Relaxed surfaces of SeSc3S2 (P-3m1)

Miller indices refer to the conventional cell with roughly a = 3.7 Å, c = 9.1 Å. A slab's termination, or an adsorbate's site, needn't be the most stable one. Unless it was free, the lattice is the bulk crystal's, which may come from another functional.

A (01-12) slab (10 S, 15 Sc and 5 Se atoms), relaxed in r2SCAN:
30
Lattice="3.7424 0 0 0 11.2279 0 0 0 25.6819" pbc="T T F"
Se 0 0.016 7.266
S 0 3.805 7.338
S 0 7.471 7.426
Sc 1.871 2.039 7.671
Sc 1.871 5.595 7.751
Sc 1.871 9.275 7.794
Sc 0 3.883 9.997
Sc 0 7.535 10.121
Sc 0 11.073 10.088
S 1.871 5.677 10.216
Se 1.871 1.872 10.254
S 1.871 9.324 10.272
Sc 1.871 5.736 12.72
Se 0 3.742 12.841
Sc 1.871 9.356 12.841
S 0 11.193 12.829
S 0 7.52 12.853
Sc 1.871 1.749 12.962
Se 1.871 5.612 15.428
S 1.871 9.388 15.41
S 1.871 1.807 15.466
Sc 0 7.639 15.594
Sc 0 11.178 15.561
Sc 0 3.601 15.685
Sc 1.871 1.89 17.931
Sc 1.871 9.437 17.888
Sc 1.871 5.445 18.011
S 0 0.014 18.256
S 0 3.679 18.344
Se 0 7.469 18.416
